Relaxed point defects in KB5C (P4/nmm)

Each is one defect in a periodic cell, named by the atoms that it adds and removes. Nearby atoms may have rearranged, and its site needn't be the most stable one. Unless it was free, the lattice is the bulk crystal's, which may come from another functional.

One interstitial H atom (B80C16HK16, charge -1), relaxed in r2SCAN:
113
Lattice="5.944 5.944 -7.9203 5.944 -5.944 -7.9203 -5.944 5.944 -7.9203" pbc="T T T"
B 5.313 5.321 -21.723
B 4.432 4.44 -20.479
C 4.425 4.433 -18.876
B 2.357 2.366 -17.879
B 6.541 2.367 -17.888
B 8.296 2.376 -17.889
B 2.359 6.548 -17.887
B 2.368 8.303 -17.889
B 3.564 3.574 -17.753
B 5.321 3.579 -17.752
B 3.57 5.33 -17.752
B 5.317 5.326 -17.77
C 1.486 1.493 -16.761
C 7.424 1.492 -16.771
C 1.485 7.431 -16.771
B 4.441 4.448 -16.516
K 4.437 1.487 -15.828
K 10.389 1.494 -15.842
K 1.478 4.446 -15.83
K 1.485 10.393 -15.844
B 1.462 1.472 -15.165
B 7.422 1.485 -15.168
B 1.478 7.429 -15.168
C 4.446 4.454 -14.906
B 0.578 0.586 -13.96
B 2.342 0.597 -13.927
B 6.547 0.599 -13.938
B 8.297 0.601 -13.934
B 2.334 2.342 -13.904
B 0.589 2.351 -13.927
B 6.541 2.358 -13.929
B 8.296 2.359 -13.93
B 2.349 6.548 -13.928
B 0.59 6.554 -13.936
B 0.593 8.305 -13.934
B 2.351 8.304 -13.929
B 3.567 -0.618 -13.795
B 5.326 -0.62 -13.8
B 9.509 -0.62 -13.796
B -0.627 3.575 -13.797
B 3.558 3.566 -13.761
B 5.313 3.569 -13.786
B -0.63 5.335 -13.8
B 3.561 5.321 -13.787
B 5.318 5.326 -13.781
B -0.627 9.516 -13.797
C 1.417 1.426 -12.82
C 7.423 1.478 -12.813
C 1.47 7.43 -12.812
B 4.449 -1.489 -12.556
B -1.496 4.458 -12.556
B 4.458 4.466 -12.544
K 1.474 -1.467 -11.869
K 7.417 -1.494 -11.883
K 4.524 1.424 -11.896
K -1.477 1.482 -11.868
K 1.413 4.529 -11.893
K 7.421 4.461 -11.873
K -1.505 7.427 -11.88
K 4.452 7.431 -11.87
H 2.771 2.789 -11.53
B 1.42 1.427 -11.212
B 7.427 1.481 -11.204
B 1.474 7.436 -11.204
C 4.448 -1.479 -10.949
C -1.487 4.458 -10.949
C 4.506 4.515 -10.945
B 2.469 2.473 -10.357
B 6.549 -3.574 -9.96
B 6.549 0.611 -9.962
B 6.557 2.371 -9.968
B -3.584 6.556 -9.961
B 0.603 6.557 -9.963
B 2.362 6.564 -9.969
B 0.58 0.586 -9.943
B 2.389 0.709 -9.921
B 0.698 2.395 -9.922
B 3.613 3.618 -9.857
B 5.327 -2.357 -9.831
B 3.568 -2.346 -9.832
B 3.567 -0.579 -9.827
B 5.327 -0.605 -9.826
B -2.355 3.576 -9.833
B -0.587 3.576 -9.827
B 5.349 3.601 -9.836
B -2.367 5.334 -9.83
B -0.615 5.336 -9.826
B 3.592 5.355 -9.837
B 5.357 5.364 -9.814
C 1.342 1.353 -8.789
B 4.444 -1.48 -8.597
B -1.488 4.452 -8.597
B 4.474 4.482 -8.595
K 1.507 4.4 -7.95
K 1.465 -1.458 -7.932
K -1.468 1.477 -7.931
K 4.391 1.518 -7.95
B 1.417 1.427 -7.234
C 4.437 -1.485 -6.992
C -1.495 4.447 -6.992
C 4.44 4.448 -6.995
B 0.586 0.594 -5.962
B 2.337 0.598 -5.992
B 0.589 2.346 -5.991
B 2.335 2.345 -6.007
B 3.566 -2.366 -5.872
B 3.559 -0.613 -5.867
B -2.375 3.575 -5.872
B -0.621 3.568 -5.867
B 3.557 3.565 -5.878
C 1.476 1.484 -4.864
B 1.485 1.494 -3.272
B 0.614 0.622 -2.032

One interstitial H atom (B200C40HK40, charge +1), relaxed in r2SCAN:
281
Lattice="11.8879 5.944 7.9203 -5.944 11.8879 7.9203 5.944 -11.8879 7.9203" pbc="T T T"
B 0.605 0.594 1.907
B 2.367 0.595 1.908
C 1.486 1.491 3.028
B -1.496 4.463 3.295
K 1.486 -1.507 3.969
K 4.497 1.477 3.989
K 1.486 4.487 3.986
B 1.487 1.489 4.64
C 4.458 -1.485 4.885
C -1.492 4.458 4.89
C 4.463 4.46 4.89
B 2.365 -3.585 5.876
B 0.608 0.607 5.868
B 2.365 0.608 5.869
B 6.558 0.609 5.879
B 0.607 2.365 5.87
B 2.365 2.366 5.87
B 6.559 2.364 5.879
B 0.607 6.554 5.878
B 2.363 6.555 5.879
B -3.58 8.301 5.873
B 3.58 -6.557 6.009
B 3.581 -2.363 6.005
B 5.335 -2.361 6.005
B 3.583 -0.609 6.005
B 5.337 -0.608 6.007
B -0.613 3.581 6.006
B 3.584 3.582 6.006
B 5.338 3.581 6.01
B -2.366 5.332 6.011
B -0.611 5.334 6.009
B 3.582 5.336 6.009
B 5.336 5.335 6.011
C 1.486 1.486 6.986
C 7.435 1.486 6.997
C 1.485 7.431 6.997
B 4.458 -7.435 7.245
B 4.458 -1.485 7.245
B -1.488 4.455 7.248
B 4.458 4.458 7.248
B 10.405 4.456 7.242
K 4.457 -4.453 7.919
K 1.487 -1.491 7.923
K 7.433 -1.484 7.923
K 4.464 1.486 7.924
K 1.485 4.462 7.924
K 7.43 4.457 7.922
K -1.487 7.426 7.921
K 4.455 7.431 7.924
K -4.457 10.351 7.902
B 7.43 -4.454 8.597
B 1.486 1.485 8.593
B 7.434 1.487 8.597
B 1.484 7.432 8.597
B 7.427 7.429 8.597
C 4.456 -7.437 8.848
C 4.461 -1.487 8.845
C 10.402 -1.488 8.847
C -1.489 4.456 8.848
C 4.459 4.459 8.848
C 10.403 4.457 8.843
C -1.487 10.402 8.843
H 7.43 -9.18 9.023
B 6.555 -5.335 9.839
B 8.305 -5.335 9.839
B 2.367 -3.585 9.836
B 6.552 -3.583 9.836
B 8.309 -3.583 9.837
B 0.609 0.606 9.833
B 2.365 0.607 9.833
B 6.557 0.61 9.835
B 8.31 0.61 9.837
B 12.496 0.607 9.836
B 0.608 2.361 9.833
B 2.364 2.362 9.833
B 6.556 2.364 9.836
B 8.31 2.363 9.837
B 12.498 2.359 9.835
B 0.606 6.555 9.837
B 2.36 6.555 9.836
B 6.552 6.551 9.836
B 8.305 6.554 9.837
B -3.582 8.303 9.835
B 0.607 8.308 9.836
B 2.36 8.309 9.835
B 6.551 8.306 9.837
B 8.301 8.304 9.838
B 6.462 -9.563 9.912
B 8.397 -9.562 9.911
B 5.31 -8.305 9.984
B 9.55 -8.304 9.984
B 3.581 -6.556 9.971
B 5.34 -6.56 9.969
B 9.52 -6.559 9.969
B 3.584 -2.365 9.965
B 5.337 -2.363 9.966
B 9.525 -2.363 9.968
B 11.278 -2.365 9.967
B 3.584 -0.611 9.965
B 5.338 -0.61 9.965
B 9.527 -0.61 9.968
B 11.28 -0.613 9.967
B -0.61 3.58 9.965
B 3.582 3.581 9.965
B 5.336 3.582 9.967
B 9.529 3.583 9.968
B 11.284 3.581 9.965
B -2.365 5.331 9.969
B -0.612 5.334 9.967
B 3.58 5.335 9.967
B 5.334 5.335 9.969
B 9.527 5.339 9.965
B 11.275 5.329 9.963
B -2.368 9.525 9.965
B -0.612 9.529 9.967
B 3.579 9.526 9.967
B 5.332 9.523 9.967
B -2.358 11.273 9.962
B -0.61 11.283 9.964
C 7.43 -4.457 10.958
C 1.486 1.485 10.951
C 7.433 1.486 10.957
C 13.374 1.484 10.957
C 1.484 7.433 10.956
C 7.427 7.428 10.958
B 10.411 -7.425 11.215
B 4.46 -1.488 11.204
B 10.403 -1.487 11.206
B -1.487 4.454 11.206
B 4.456 4.456 11.206
B 10.404 4.459 11.207
B -1.487 10.404 11.206
B 4.457 10.401 11.206
K 4.457 -4.454 11.883
K 10.403 -4.452 11.885
K 1.488 -1.499 11.873
K 7.433 -1.486 11.881
K 13.371 -1.49 11.881
K 4.467 1.485 11.875
K 10.402 1.481 11.882
K 1.485 4.46 11.876
K 7.429 4.456 11.881
K -1.488 7.428 11.879
K 4.457 7.432 11.879
K 10.363 7.42 11.91
K 1.49 10.404 11.88
K 7.42 10.399 11.885
K 4.46 13.37 11.88
B 7.43 -4.458 12.559
B 13.372 -4.461 12.557
B 1.487 1.481 12.551
B 7.433 1.486 12.557
B 13.375 1.482 12.557
B 1.484 7.434 12.554
B 7.425 7.427 12.559
B 1.491 13.373 12.559
C 4.461 -1.49 12.804
C 10.402 -1.487 12.807
C -1.486 4.452 12.807
C 4.457 4.454 12.808
C 10.403 4.457 12.806
C 4.458 10.401 12.807
B 12.497 -5.337 13.798
B 14.25 -5.338 13.795
B 6.553 -3.581 13.796
B 8.307 -3.58 13.797
B 12.496 -3.583 13.797
B 14.249 -3.584 13.795
B 0.604 0.598 13.78
B 2.369 0.599 13.78
B 6.556 0.608 13.793
B 8.309 0.608 13.795
B 12.498 0.606 13.796
B 14.251 0.606 13.796
B 0.607 2.357 13.796
B 2.365 2.358 13.796
B 6.556 2.361 13.795
B 8.309 2.362 13.796
B 12.499 2.359 13.797
B 8.302 6.55 13.799
B 0.606 6.559 13.79
B 2.363 6.559 13.789
B 6.55 6.55 13.797
B 0.608 8.31 13.794
B 2.362 8.311 13.793
B 6.549 8.304 13.797
B 8.301 8.304 13.8
B 2.367 12.497 13.797
B 6.553 12.493 13.795
B 8.307 12.493 13.797
B 2.366 14.25 13.796
B 6.554 14.245 13.792
B 3.583 -2.367 13.923
B 5.337 -2.364 13.928
B 9.525 -2.363 13.927
B 11.278 -2.365 13.927
B 15.467 -2.366 13.926
B 3.584 -0.616 13.92
B 5.337 -0.611 13.924
B 9.526 -0.61 13.927
B 11.279 -0.612 13.927
B -0.61 3.578 13.93
B 3.582 3.578 13.929
B 5.336 3.579 13.926
B 9.528 3.579 13.926
B 11.281 3.579 13.926
B -0.613 5.335 13.922
B 3.583 5.336 13.922
B 5.334 5.332 13.93
B 9.525 5.333 13.928
B 11.279 5.333 13.925
B 3.58 9.527 13.927
B 5.333 9.523 13.928
B 9.521 9.523 13.93
B 3.583 11.279 13.928
B 5.335 11.276 13.928
B 3.583 15.466 13.928
B 5.335 15.464 13.923
C 13.373 -4.46 14.917
C 1.486 1.456 14.898
C 7.432 1.484 14.916
C 13.375 1.483 14.917
C 1.485 7.434 14.914
C 7.426 7.427 14.918
C 7.43 13.37 14.915
B 4.458 -1.487 15.162
B 10.402 -1.487 15.166
B 4.457 4.453 15.165
B 10.405 4.456 15.165
B 4.458 10.401 15.166
K 16.31 -4.467 15.822
K 7.435 -1.487 15.839
K 13.366 -1.488 15.839
K 4.495 1.478 15.822
K 10.405 1.482 15.842
K 7.436 4.455 15.84
K 1.486 4.577 15.771
K 4.459 7.436 15.84
K 10.397 7.427 15.844
K 7.426 10.398 15.844
K 4.459 13.367 15.841
B 1.487 1.37 16.469
B 7.433 1.485 16.517
B 13.376 1.481 16.517
B 7.427 7.425 16.518
B 7.43 13.369 16.517
C 10.402 -1.487 16.766
C 4.461 4.451 16.769
C 10.403 4.454 16.765
B 6.555 0.61 17.756
B 8.308 0.607 17.755
B 12.5 0.604 17.756
B 14.253 0.607 17.756
B 6.559 2.361 17.758
B 8.31 2.361 17.756
B 12.5 2.358 17.754
B 8.304 6.548 17.757
B 6.551 6.551 17.758
B 6.55 8.303 17.758
B 8.304 8.302 17.756
B 8.307 12.495 17.757
B 15.459 -2.366 17.889
B 9.527 -0.61 17.887
B 11.28 -0.612 17.887
B 5.345 3.578 17.889
B 9.528 3.577 17.886
B 11.281 3.577 17.885
B 5.334 5.333 17.891
B 9.525 5.33 17.886
B 11.279 5.331 17.885
B 9.523 9.522 17.887
C 7.434 1.484 18.878
C 13.376 1.482 18.876
C 7.428 7.426 18.878
B 10.404 4.454 19.124
K 7.439 4.457 19.805
K 10.394 7.426 19.795
B 13.376 1.48 20.476
C 10.401 4.453 20.725
B 9.525 5.331 21.844
B 11.278 5.328 21.841

One interstitial H atom (B200C40HK40, atomic moments summing to 0.5 μB), relaxed in r2SCAN:
281
Lattice="11.8879 5.944 7.9203 -5.944 11.8879 7.9203 5.944 -11.8879 7.9203" pbc="T T T"
B 0.598 0.599 1.899
B 2.359 0.603 1.908
C 1.459 1.459 3.021
B -1.49 4.458 3.284
K 4.518 1.436 3.947
K 1.486 -1.493 3.956
B 1.464 1.465 4.614
H 2.709 2.711 4.568
C 4.459 -1.486 4.886
C -1.487 4.459 4.887
C 4.483 4.483 4.895
B 2.391 2.391 5.782
B 2.362 -3.581 5.873
B 0.596 0.596 5.873
B 2.368 0.616 5.892
B 6.557 0.609 5.878
B 0.616 2.368 5.892
B 6.558 2.364 5.876
B 0.609 6.556 5.878
B 2.364 6.558 5.876
B -3.582 8.305 5.873
B 3.582 -6.552 6.006
B 3.581 -2.363 6.007
B 5.335 -2.364 6.007
B 3.581 -0.608 6.011
B 5.336 -0.611 6.009
B -0.608 3.581 6.011
B 3.606 3.606 6.02
B 5.342 3.585 6.009
B -2.364 5.335 6.007
B -0.611 5.336 6.009
B 3.585 5.342 6.009
B 5.348 5.348 6.018
C 1.446 1.447 7.001
C 7.434 1.486 6.996
C 1.487 7.434 6.996
B 4.457 -7.429 7.244
B 4.459 -1.488 7.246
B -1.488 4.459 7.247
B 10.401 4.457 7.245
B 4.483 4.483 7.259
K 7.429 -7.433 7.923
K 4.455 -4.457 7.92
K 1.486 -1.483 7.916
K 7.43 -1.486 7.92
K 4.453 1.493 7.916
K 10.401 1.485 7.922
K 1.492 4.453 7.914
K 7.437 4.458 7.924
K -1.487 7.428 7.922
K 4.459 7.437 7.926
K -4.46 10.396 7.916
B 7.429 -4.457 8.595
B 1.478 1.479 8.593
B 7.43 1.486 8.596
B 1.487 7.43 8.596
B 7.431 7.431 8.596
C 4.453 -7.431 8.844
C 4.457 -1.487 8.846
C 10.401 -1.487 8.847
C -1.488 4.458 8.846
C 10.397 4.453 8.845
C -1.487 10.396 8.844
C 4.467 4.466 8.851
B 6.547 -9.529 9.829
B 8.298 -9.534 9.841
B 6.549 -5.332 9.831
B 8.304 -5.334 9.835
B 2.362 -3.581 9.833
B 6.552 -3.58 9.833
B 8.306 -3.581 9.834
B 0.608 0.609 9.835
B 2.363 0.608 9.835
B 6.551 0.609 9.833
B 8.305 0.608 9.835
B 12.496 0.607 9.833
B 0.608 2.364 9.835
B 2.363 2.363 9.828
B 6.553 2.363 9.835
B 8.305 2.361 9.835
B 12.495 2.36 9.833
B 0.611 6.551 9.834
B 2.364 6.553 9.835
B 6.553 6.554 9.836
B 8.306 6.553 9.835
B -3.583 8.304 9.833
B 0.609 8.304 9.835
B 2.363 8.306 9.835
B 6.553 8.306 9.836
B 8.306 8.306 9.836
B 5.329 -8.308 9.964
B 9.519 -8.313 9.986
B 3.577 -6.554 9.966
B 5.328 -6.553 9.962
B 9.521 -6.557 9.973
B 3.58 -2.363 9.966
B 5.334 -2.362 9.966
B 9.524 -2.363 9.968
B 11.278 -2.364 9.968
B 3.581 -0.61 9.966
B 5.334 -0.609 9.966
B 9.524 -0.61 9.968
B 11.278 -0.61 9.967
B -0.61 3.581 9.966
B 3.583 3.583 9.965
B 5.337 3.583 9.969
B 9.522 3.578 9.967
B 11.276 3.578 9.965
B -2.363 5.334 9.967
B -0.609 5.334 9.966
B 3.583 5.337 9.969
B 5.337 5.336 9.976
B 9.523 5.332 9.966
B 11.274 5.33 9.96
B -2.364 9.52 9.965
B -0.61 9.52 9.966
B 3.582 9.525 9.968
B 5.335 9.525 9.968
B -2.365 11.273 9.964
B -0.609 11.272 9.962
C 7.427 -4.456 10.955
C 1.488 1.489 10.953
C 7.428 1.485 10.955
C 13.372 1.484 10.954
C 1.487 7.428 10.955
C 7.43 7.43 10.956
B 10.405 -7.427 11.215
B 4.458 -1.485 11.205
B 10.401 -1.486 11.207
B -1.485 4.459 11.206
B 4.457 4.457 11.21
B 10.399 4.454 11.204
B -1.487 10.397 11.204
B 4.458 10.402 11.207
K 7.38 -7.369 11.865
K 4.455 -4.457 11.881
K 10.404 -4.456 11.883
K 1.486 -1.487 11.878
K 7.429 -1.485 11.879
K 13.374 -1.486 11.879
K 4.457 1.487 11.88
K 10.401 1.485 11.881
K 1.487 4.457 11.878
K 7.431 4.457 11.882
K -1.486 7.428 11.882
K 4.458 7.431 11.884
K 10.395 7.431 11.88
K 1.487 10.399 11.88
K 7.429 10.401 11.881
K 4.459 13.374 11.88
B 7.429 -4.454 12.557
B 13.377 -4.455 12.556
B 1.487 1.488 12.553
B 7.428 1.484 12.556
B 13.374 1.485 12.554
B 1.486 7.428 12.556
B 7.429 7.43 12.556
B 1.49 13.373 12.557
C 4.457 -1.486 12.806
C 10.403 -1.485 12.807
C -1.485 4.459 12.806
C 4.456 4.456 12.811
C 10.396 4.452 12.804
C 4.458 10.401 12.807
B 12.503 -5.329 13.8
B 14.253 -5.332 13.795
B 6.553 -3.579 13.796
B 8.307 -3.578 13.795
B 12.499 -3.579 13.795
B 14.254 -3.578 13.794
B 0.609 0.609 13.791
B 2.362 0.609 13.792
B 6.552 0.608 13.795
B 8.306 0.608 13.794
B 12.497 0.61 13.793
B 14.25 0.61 13.793
B 0.609 2.363 13.792
B 2.362 2.362 13.795
B 6.552 2.361 13.796
B 8.305 2.361 13.794
B 12.497 2.363 13.792
B 0.609 6.553 13.795
B 2.362 6.552 13.796
B 6.553 6.552 13.796
B 8.306 6.553 13.794
B 0.609 8.306 13.794
B 2.363 8.306 13.795
B 6.553 8.306 13.796
B 8.306 8.306 13.795
B 2.366 12.497 13.796
B 6.552 12.497 13.794
B 8.305 12.496 13.793
B 6.552 14.25 13.793
B 2.366 14.251 13.795
B 3.58 -2.364 13.925
B 5.333 -2.363 13.926
B 9.526 -2.361 13.928
B 11.28 -2.361 13.928
B 15.47 -2.361 13.925
B 3.58 -0.61 13.927
B 5.333 -0.61 13.928
B 9.526 -0.609 13.928
B 11.279 -0.609 13.927
B -0.609 3.582 13.926
B 3.58 3.58 13.93
B 5.334 3.58 13.931
B 9.522 3.579 13.926
B 11.278 3.581 13.925
B -0.609 5.335 13.927
B 3.58 5.333 13.931
B 5.333 5.333 13.931
B 9.524 5.334 13.925
B 11.276 5.332 13.921
B 3.581 9.524 13.928
B 5.334 9.524 13.928
B 9.525 9.525 13.928
B 3.582 11.277 13.928
B 5.335 11.277 13.928
B 3.582 15.47 13.926
B 5.335 15.469 13.926
C 13.379 -4.452 14.917
C 1.485 1.485 14.912
C 7.429 1.484 14.915
C 13.373 1.486 14.914
C 1.486 7.43 14.915
C 7.43 7.429 14.916
C 7.429 13.373 14.914
B 4.456 -1.488 15.165
B 10.403 -1.485 15.167
B 4.455 4.455 15.172
B 10.4 4.456 15.165
B 4.458 10.401 15.167
K 16.34 -4.459 15.838
K 7.431 -1.488 15.839
K 13.374 -1.486 15.84
K 4.455 1.485 15.845
K 10.403 1.486 15.84
K 7.429 4.458 15.842
K 4.458 7.428 15.844
K 10.405 7.43 15.838
K 7.43 10.4 15.841
B 1.479 1.479 16.511
B 7.43 1.485 16.515
B 13.373 1.486 16.514
B 7.429 7.429 16.516
B 7.429 13.372 16.514
C 10.403 -1.486 16.767
C 4.454 4.454 16.775
C 10.402 4.458 16.765
B 6.556 0.605 17.751
B 8.308 0.608 17.753
B 12.496 0.61 17.753
B 14.248 0.61 17.753
B 6.554 2.36 17.755
B 8.307 2.361 17.754
B 12.497 2.363 17.753
B 6.552 6.552 17.756
B 8.306 6.553 17.755
B 6.552 8.305 17.755
B 8.306 8.306 17.754
B 8.305 12.495 17.754
B 15.465 -2.363 17.886
B 9.526 -0.61 17.887
B 11.279 -0.61 17.888
B 5.331 3.577 17.893
B 9.525 3.581 17.886
B 11.278 3.582 17.886
B 5.333 5.332 17.892
B 9.525 5.335 17.887
B 11.278 5.335 17.886
B 9.525 9.525 17.887
C 7.432 1.483 18.875
C 13.373 1.487 18.874
C 7.431 7.43 18.876
B 10.402 4.458 19.125
K 7.432 4.46 19.801
K 10.401 7.431 19.8
B 13.373 1.485 20.474
C 10.402 4.458 20.726
B 9.526 5.335 21.847
B 11.279 5.334 21.847
